Relaxed structures: amorphous Hf95Al5 oxynitride with 50% N

A learned potential made each cell by melting and quenching, and DFT then relaxed it at 0 K.

A cell of the glass, with its volume free (Al2Hf36N30O30), relaxed in r2SCAN+rVV10:
98
Lattice="10.8283 0 0 0 10.8283 0 0 0 10.8283" pbc="T T T"
Hf 4.413 2.523 0.241
O 3.11 4.085 0.203
O 0.139 4.358 0.697
Hf 4.624 10.099 0.742
Hf 10.108 0.379 1.026
O 0.121 7.291 1.02
O 4.256 6.642 1.228
O 8.038 5.028 1.25
Hf 1.953 8.128 1.294
Hf 7.272 3.263 1.431
Hf 6.3 6.257 1.409
N 3.922 1.114 1.509
N 0.817 1.835 1.499
N 7.797 7.791 1.563
O 8.782 1.897 1.695
N 5.412 4.197 1.684
N 0.704 9.922 1.972
Hf 9.43 6.528 2.087
O 3.235 9.534 2.238
Hf 2.128 0.555 2.483
Hf 0.625 3.591 2.488
O 5.712 9.532 2.528
N 8.86 10.392 2.756
Hf 3.912 5.283 2.905
N 2.465 3.83 3.221
N 2.561 7.105 3.184
Hf 7.53 8.931 3.218
O 10.657 5.272 3.4
N 5.607 6.886 3.501
N 10.096 7.85 3.488
O 7.407 3.134 3.566
Hf 4.199 8.447 3.624
Hf 8.451 1.327 3.742
O 8.177 5.92 3.737
Hf 10.572 9.744 3.846
O 10.133 2.758 3.939
N 1.408 0.52 4.442
Hf 0.909 6.85 4.45
Al 3.092 3.386 4.849
Hf 9.151 4.454 4.801
N 6.833 0.762 4.983
N 4.549 4.639 4.998
O 4.163 1.979 5.127
Hf 6.805 6.481 5.111
O 9.557 0.452 5.232
Hf 6.013 3.07 5.21
N 7.822 8.435 5.316
N 3.866 9.529 5.302
N 0.618 8.656 5.618
Hf 0.377 1.966 5.698
O 10.106 6.021 5.857
N 7.404 4.466 5.974
Hf 5.029 0.235 6.055
N 2.07 6.099 6.114
Hf 2.008 10.136 6.057
N 2.001 3.228 6.339
Hf 7.935 10.283 6.319
N 9.934 3.447 6.542
O 5.644 7.014 6.654
Hf 3.95 5.839 6.766
Hf 9.952 7.847 6.872
Hf 0.663 4.915 7.106
O 0.621 0.744 7.181
N 5.781 2.384 7.213
O 3.395 0.581 7.321
N 6.179 10.06 7.523
Hf 3.698 2.638 7.556
Hf 8.097 3.186 7.576
O 9.439 9.64 7.566
O 8.167 1.111 7.905
O 1.764 9.592 8.029
O 4.009 4.523 8.315
N 0.247 6.908 8.288
N 3.927 7.16 8.474
O 7.823 7.57 8.455
Hf 5.788 8.101 8.464
Hf 10.072 0.481 8.726
Hf 2.136 7.855 8.857
O 0.933 4.385 9.009
O 8.089 4.451 8.977
Hf 2.575 0.098 9.304
Hf 6.652 0.429 9.281
O 2.812 2.225 9.387
O 9.968 2.409 9.356
Al 7.722 6.025 9.439
O 4.664 0.636 9.862
N 0.765 0.54 10.103
N 6.08 6.437 10.132
Hf 3.948 5.746 10.181
Hf 0.19 5.947 10.191
N 6.247 9.407 10.214
Hf 0.905 2.723 10.275
N 8.858 10.466 10.29
O 9.086 6.648 10.407
N 2.09 6.674 10.514
Hf 8.117 8.594 10.497
N 2.977 9.272 10.492
O 6.49 2.186 10.675

A cell of the glass, with its volume free (Al2Hf36N30O30), relaxed in r2SCAN+rVV10:
98
Lattice="10.7883 0 0 0 10.7883 0 0 0 10.7883" pbc="T T T"
Hf 9.563 8.44 0.116
N 5.688 6.412 0.179
Hf 7.758 5.52 0.28
O 1.519 2.646 0.491
Hf 3.675 9.876 0.548
O 5.605 9.146 0.62
Hf 1.561 6.95 1.033
Hf 0.171 4.138 1.097
O 8.251 9.674 1.219
Hf 8.413 0.901 1.277
Hf 4.687 2.12 1.353
O 10.539 0.636 1.527
O 8.362 7.136 1.516
O 0.023 8.367 1.713
O 9.284 2.871 1.775
N 2.712 8.603 1.803
O 3.589 0.566 1.902
O 6.562 1.743 2.033
Hf 4.94 5.672 1.964
O 6.933 4.803 2.09
O 0.106 5.965 2.054
Hf 6.783 8.466 2.182
O 2.916 5.828 2.261
O 4.338 3.695 2.61
N 0.941 3.58 3.02
Hf 1.213 9.496 3.011
Hf 7.674 3.224 3.202
N 5.347 7.293 3.244
Hf 9.636 7.266 3.203
O 5.981 10.039 3.154
Hf 10.521 1.964 3.409
O 1.288 0.596 3.582
N 8.613 0.973 3.551
Hf 2.576 4.335 3.71
O 7.902 8.102 3.902
Al 6.843 0.545 4.006
Hf 4.261 9.188 4.12
N 10.487 8.804 4.271
N 9.194 3.464 4.504
N 6.585 2.376 4.729
N 2.326 8.849 4.66
O 10.112 6.246 4.841
O 4.277 0.342 4.896
Hf 2.345 0.899 5.235
Hf 6.152 7.043 5.203
N 3.304 2.866 5.323
O 0.689 2.235 5.444
N 1.771 5.431 5.398
Hf 0.936 7.55 5.589
Hf 9.006 9.435 5.645
Hf 10.63 4.442 5.679
N 7.277 10.66 5.675
Hf 8.455 1.844 5.872
Hf 5.086 2.08 6.012
N 4.672 5.904 5.951
N 5.145 8.655 5.951
O 7.807 7.573 6.309
Hf 3.299 4.544 6.659
N 9.698 0.372 6.812
Al 6.096 10.042 6.916
O 9.76 3.091 6.98
N 10.265 8.396 7.032
N 1.884 0.066 7.072
Hf 4.028 7.452 7.426
Hf 0.545 1.791 7.506
O 1.915 7.635 7.469
N 5.172 0.739 7.61
O 4.892 3.441 7.625
N 10.046 5.468 7.649
O 7.568 2.119 7.723
Hf 8.927 7.12 7.834
O 1.509 3.865 7.868
O 5.858 6.86 8.249
O 7.198 9.574 8.333
Hf 3.415 0.155 8.528
N 3.301 5.625 8.522
Hf 0.793 9.17 8.561
Hf 8.653 0.409 8.723
Hf 1.116 5.935 8.716
Hf 9.024 3.711 8.835
N 4.279 8.984 8.886
O 2.128 1.749 9.005
Hf 5.982 2.131 9.164
N 10.168 1.919 9.282
Hf 5.261 5.163 9.305
N 7.103 4.282 9.393
Hf 6.077 8.341 9.612
N 10.034 10.029 9.722
Hf 2.606 3.579 9.785
O 8.159 7.381 9.763
N 0.455 7.558 9.887
N 2.037 10.154 10.048
N 7.484 1.245 10.248
O 4.556 0.92 10.278
N 4.551 3.513 10.507
N 9.525 4.749 10.515
Hf 0.695 0.899 10.552
N 1.587 5.184 10.615

A cell of the glass, with its volume free (Al2Hf36N30O30), relaxed in r2SCAN+rVV10:
98
Lattice="10.7263 0 0 0 10.7263 0 0 0 10.7263" pbc="T T T"
Hf 9.502 1.833 0.047
N 3.163 9.366 0.018
Al 4.734 5.434 0.095
Hf 7.149 10.285 0.155
N 2.449 2.052 0.271
Hf 2.08 7.543 0.407
Hf 1.506 0.149 0.552
O 7.635 2.531 0.599
N 4.76 3.646 0.594
Hf 9.669 8.001 0.825
O 9.845 3.793 1.112
N 3.297 6.031 1.112
Hf 7.675 4.691 1.176
O 6.049 5.948 1.188
Hf 4.345 10.142 1.531
N 10.627 1.086 1.65
Hf 3.01 3.628 1.678
O 8.879 6.309 1.695
N 8.477 9.411 1.744
Hf 6.032 2.038 1.766
O 5.177 8.443 2.133
N 0.62 7.864 2.195
N 6.307 0.077 2.296
N 2.518 10.305 2.523
Hf 4.605 6.581 2.702
N 4.115 2.162 2.75
Hf 9.493 0.026 3.027
Hf 10.565 2.996 3.026
N 6.732 3.574 3.028
N 1.011 4.779 3.124
Hf 10.337 6.256 3.262
Hf 6.876 8.972 3.326
O 3.767 4.81 3.542
O 8.909 1.898 3.639
Hf 1.714 8.797 3.707
Hf 2.922 1.042 4.016
N 1.253 2.006 4.01
O 6.053 7.045 4.088
N 3.255 7.45 4.17
O 8.511 7.714 4.214
Hf 5.103 3.379 4.273
O 8.835 5.113 4.3
O 0.025 9.806 4.316
O 8.205 10.151 4.519
Hf 2.296 5.671 4.807
O 5.728 9.447 5.026
Hf 7.995 3.123 5.096
N 0.476 6.839 5.081
O 2.651 10.112 5.249
O 10.143 3.362 5.3
N 6.172 2.002 5.44
Hf 7.45 6.3 5.378
O 3.488 2.439 5.494
O 6.032 4.757 5.46
Al 1.004 2.66 5.745
Hf 9.585 8.766 5.682
Hf 4.499 7.972 5.899
Hf 6.938 0.163 6.061
Hf 10.144 5.247 6.292
O 1.41 4.383 6.362
N 3.635 5.933 6.506
O 8.978 7.07 6.724
O 8.428 1.694 6.791
N 8.178 4.539 6.805
N 6.199 7.103 6.978
N 0.844 1.421 7.056
Hf 4.701 1.916 7.064
N 8.36 9.684 7.129
Hf 2.024 10.41 7.121
Hf 5.368 5.242 7.424
O 3.593 8.889 7.443
N 0.273 9.352 7.372
N 5.6 0.144 7.524
Hf 9.681 0.493 7.949
O 0.152 5.827 8.11
O 3.192 3.357 8.177
Hf 2.401 5.341 8.196
Hf 7.502 8.203 8.25
N 5.791 3.19 8.302
Hf 7.89 3.358 8.404
N 3.182 0.822 8.499
Hf 0.195 7.837 8.737
Hf 1.466 2.346 8.918
N 9.984 2.902 9.02
Hf 4.524 9.892 9.031
O 4.354 5.661 9.139
O 2.113 7.199 9.088
O 9.03 7.844 9.543
O 0.413 0.702 9.647
N 8.473 0.451 9.669
O 1.486 4.288 9.733
N 6.279 8.899 9.707
Hf 4.33 2.295 9.867
N 8.085 4.852 9.877
Hf 10.19 4.797 10.003
O 0.487 9.018 10.48
N 5.278 0.673 10.678
O 0.26 6.525 10.671

A cell of the glass, with its volume free (Al2Hf36N30O30), relaxed in r2SCAN+rVV10:
98
Lattice="10.806 0 0 0 10.806 0 0 0 10.806" pbc="T T T"
O 0.185 6.986 0.153
Hf 6.893 8.078 0.454
Hf 9.303 10.315 0.484
Hf 5.153 5.429 0.792
O 2.631 10.609 0.878
Hf 6.351 2.393 1.111
O 1.874 2.724 1.059
N 4.519 3.386 1.131
O 9.834 3.642 1.078
O 10.553 1.27 1.156
Hf 8.368 5.048 1.243
N 7.977 0.687 1.686
Hf 3.314 8.65 1.715
O 5.481 9.117 1.66
N 6.791 6.353 1.818
O 0.004 9.75 1.848
N 8.482 8.708 1.88
O 4.207 6.814 2.087
Hf 10.711 7.651 2.102
Hf 1.422 0.815 2.201
Al 3.08 3.496 2.211
O 5.285 1.1 2.432
O 7.634 3.419 2.466
Hf 9.27 2.214 2.592
O 1.788 7.713 2.554
N 9.452 6.081 2.767
Hf 6.585 10.336 2.792
O 2.742 10.254 3.34
O 3.099 4.832 3.406
Hf 7.758 7.22 3.421
O 2.6 2.274 3.459
Hf 9.401 10.042 3.549
Al 4.193 6.305 3.773
N 0.243 0.553 3.93
N 10.685 3.254 3.877
Hf 4.146 0.974 4.105
O 7.627 9.147 4.209
N 10.479 8.562 4.34
N 8.424 1.122 4.384
O 5.875 6.281 4.417
Hf 9.717 4.965 4.59
N 5.545 10.443 4.669
Hf 1.719 3.826 4.827
O 3.605 7.568 4.956
Hf 1.331 9.893 4.972
O 5.196 2.328 5.259
N 8.5 6.522 5.352
Hf 10.153 1.767 5.592
N 0.627 5.566 5.561
O 3.092 0.194 5.775
Hf 6.92 1.045 5.851
O 3.355 4.686 6.002
O 9.325 3.729 6.184
Hf 10.134 7.636 6.159
Hf 4.592 9.467 6.21
Hf 6.637 6.374 6.297
Hf 2.42 6.593 6.293
O 1.335 8.303 6.331
N 1.155 2.86 6.537
N 0.524 0.19 6.587
Hf 4.784 3.482 6.916
N 8.712 1.177 7.155
N 5.53 7.888 7.163
N 6.146 10.46 7.21
N 9.244 8.969 7.413
Hf 2.132 1.256 7.483
N 6.202 4.788 7.452
O 6.263 2.12 7.564
Hf 10.737 4.389 7.629
O 7.927 6.915 8.014
O 10.791 6.453 8.098
Hf 7.214 8.917 8.108
Hf 10.075 10.685 8.133
N 2.909 6.683 8.198
N 3.452 10.098 8.297
N 3.817 2.378 8.411
Hf 7.951 2.231 8.739
Hf 5.169 0.522 8.778
N 9.272 3.758 8.98
Hf 4.31 7.944 9.046
Hf 7.166 5.402 9.189
N 1.333 1.272 9.371
N 1.189 4.167 9.377
Hf 9.716 7.716 9.393
O 5.722 9.439 9.66
N 0.044 9.465 9.735
O 9.277 1.107 9.803
Hf 1.771 6.239 9.808
Hf 1.995 10.025 9.882
N 5.717 6.698 10.024
N 8.202 9.097 9.958
O 6.434 1.415 10.12
Hf 2.899 3.2 10.105
Hf 10.686 2.701 10.327
O 8.489 6.422 10.503
O 3.249 5.182 10.637
N 2.87 8.15 10.57
N 6.837 4.138 10.768

A cell of the glass, with its volume free (Al2Hf36N30O30), relaxed in r2SCAN+rVV10:
98
Lattice="10.8457 0 0 0 10.8457 0 0 0 10.8457" pbc="T T T"
N 7.96 8.285 0.161
Hf 4.458 2.262 0.38
O 3.216 3.988 0.441
N 3.135 7.005 0.665
Al 8.959 9.906 0.777
O 5.64 3.919 0.852
O 2.1 9.411 1.043
Hf 1.078 7.527 1.154
Hf 1.299 0.443 1.27
O 9.963 0.358 1.432
N 1.048 5.234 1.429
N 7.796 5.267 1.438
O 8.77 2.771 1.502
Hf 4.561 5.777 1.451
Hf 4.027 8.804 1.509
O 5.927 1.55 1.625
N 3.005 1.573 1.685
N 0.329 2.612 1.687
Hf 9.918 4.623 1.745
N 9.937 7.007 1.778
Hf 7.828 7.259 2.019
Hf 2.122 3.536 2.203
O 7.795 9.723 2.229
Hf 6.998 3.191 2.331
N 5.539 7.378 2.506
O 4.406 10.282 2.81
Hf 6.433 0.092 3.057
Hf 9.839 1.618 3.068
O 1.585 7.496 3.122
N 3.626 5.025 3.161
N 1.064 0.171 3.307
N 7.751 1.53 3.723
Hf 3.101 0.768 3.771
N 9.734 4.341 3.767
Hf 10.599 6.847 3.874
O 8.383 6.908 4.031
N 6.443 3.969 4.132
O 4.953 1.624 4.271
N 2.32 2.793 4.254
Hf 2.731 6.399 4.49
Hf 5.74 7.698 4.609
Hf 4.239 3.658 4.667
O 6.207 9.757 4.697
N 10.479 1.601 5.009
Hf 8.038 5.022 5.03
N 0.935 5.653 5.022
Hf 0.501 3.65 5.098
N 10.721 8.476 5.114
Hf 0.604 10.428 5.205
N 3.88 7.919 5.296
Hf 6.724 2.313 5.497
O 2.61 10.435 5.484
O 6.232 5.963 5.751
O 3.475 5.049 5.955
O 7.257 8.064 6.071
O 8.908 10.157 6.26
N 8.363 3.392 6.369
Hf 9.291 8.185 6.443
N 4.989 2.918 6.569
Al 3.444 9.198 6.597
Hf 9.362 1.241 6.655
Hf 6.64 9.951 6.689
O 8.876 6.058 6.753
N 7.154 1.043 7.128
O 0.216 3.519 7.076
N 0.514 0.303 7.342
N 4.747 10.285 7.253
Hf 6.737 6.643 7.604
Hf 4.108 4.474 7.74
Hf 4.449 1.38 7.81
O 4.926 7.344 7.85
Hf 9.298 4.169 8.153
O 10.148 8.47 8.266
O 7.252 8.696 8.349
O 2.483 8.878 8.255
O 6.011 4.861 8.397
O 9.542 1.926 8.52
Hf 1.042 2.168 8.46
N 2.988 2.768 8.503
O 2.979 5.715 8.938
Hf 0.763 9.863 8.884
Hf 7.335 1.652 9.12
O 8.362 5.998 9.171
Hf 3.849 7.558 9.492
N 5.382 1.405 9.611
N 0.075 3.717 9.734
N 8.106 3.391 9.79
Hf 9.563 7.497 9.956
Hf 6.697 9.545 10.049
N 0.769 0.806 10.053
O 0.595 6.735 10.065
N 8.15 0.25 10.335
Hf 1.623 4.956 10.298
Hf 6.96 4.988 10.386
O 5.46 6.37 10.439
N 4.782 9.162 10.572
Hf 9.852 2.008 10.712
O 10.53 9.127 10.807

A cell of the glass, with its volume free (Al2Hf36N30O30), relaxed in r2SCAN+rVV10:
98
Lattice="10.7854 0 0 0 10.7854 0 0 0 10.7854" pbc="T T T"
Hf 10.508 8.909 0.033
Hf 7.312 10.476 0.029
Hf 8.078 2.684 0.447
O 1.584 2.753 0.571
O 10 1.934 0.828
N 0.247 5.168 0.783
N 3.4 5.576 0.821
O 9.078 7.592 0.836
N 7.108 5.782 0.999
N 1.313 7.74 0.951
N 0.903 10.489 1.032
Hf 3.408 3.404 1.084
N 3.667 9.074 1.226
N 7.084 1.202 1.432
O 4.027 1.336 1.439
O 9.023 10.076 1.369
N 5.54 3.668 1.541
O 6.543 9.128 1.52
Hf 9.303 5.89 1.814
Hf 0.198 3.403 2.025
N 8.814 3.855 2.029
Hf 1.778 6.074 2.142
Hf 1.82 9.234 2.413
Hf 10.34 0.533 2.454
Hf 5.624 1.848 2.731
O 2.236 4.068 2.764
Hf 6.909 4.601 2.819
Hf 4.801 9.367 2.959
Hf 7.683 10.145 3.09
O 0.044 5.446 3.219
N 0.644 1.955 3.525
O 2.008 7.48 3.684
N 0.135 9.804 3.697
O 8.691 0.917 3.789
O 8.327 6.082 3.757
N 5.853 0.118 3.919
N 3.09 10.136 4.033
O 5.755 5.558 4.092
N 6.663 3.014 4.186
N 5.002 8.018 4.385
O 3.903 2.52 4.495
Al 2.451 3.709 4.513
N 8.053 8.867 4.631
Hf 6.747 7.111 5.017
Hf 0.957 0.572 5.126
Hf 10.044 5.257 5.099
O 3.515 5.005 5.17
Hf 3.125 8.353 5.295
Hf 10.239 8.631 5.315
Hf 4.138 0.642 5.509
Hf 8.146 2.083 5.473
Hf 5.395 4.162 5.56
N 1.101 4.389 5.712
N 9.111 3.807 6.135
N 1.193 9.306 6.212
Al 7.561 9.697 6.226
N 10.159 1.264 6.272
N 9.825 6.839 6.295
O 6.659 5.612 6.438
N 2.269 1.27 6.6
N 3.966 9.757 6.752
N 7.525 0.591 6.925
O 6.788 3.088 6.893
O 3.768 7.142 6.921
O 6.623 8.37 6.911
O 9.206 9.355 6.962
Hf 2.671 5.328 7.079
Hf 0.103 3.134 7.16
O 4.795 1.572 7.255
O 4.26 4.183 7.402
Hf 7.885 4.628 7.867
Hf 2.11 10.207 7.879
Hf 4.864 8.446 7.978
Hf 9.489 0.374 8.055
Hf 9.125 7.613 8.145
Hf 3.231 2.535 8.268
Hf 6.452 1.628 8.365
N 1.706 3.917 8.362
O 9.887 4.627 8.495
O 10.448 1.999 8.845
N 7.711 6.418 8.947
O 2.306 6.428 8.971
N 0.22 10.149 9.122
O 3.274 9.06 9.26
N 2.636 0.912 9.427
O 10.599 7.281 9.383
O 8.184 1.101 9.62
N 7.01 3.541 9.551
Hf 0.649 5.378 9.581
O 8.384 9.061 9.631
N 5.651 10.666 9.597
O 5.199 7.147 9.908
O 4.178 3.326 9.977
Hf 0.788 1.15 10.31
Hf 5.638 4.825 10.565
Hf 3.189 7.419 10.627
Hf 7.224 7.413 10.659
Hf 3.915 10.694 10.688
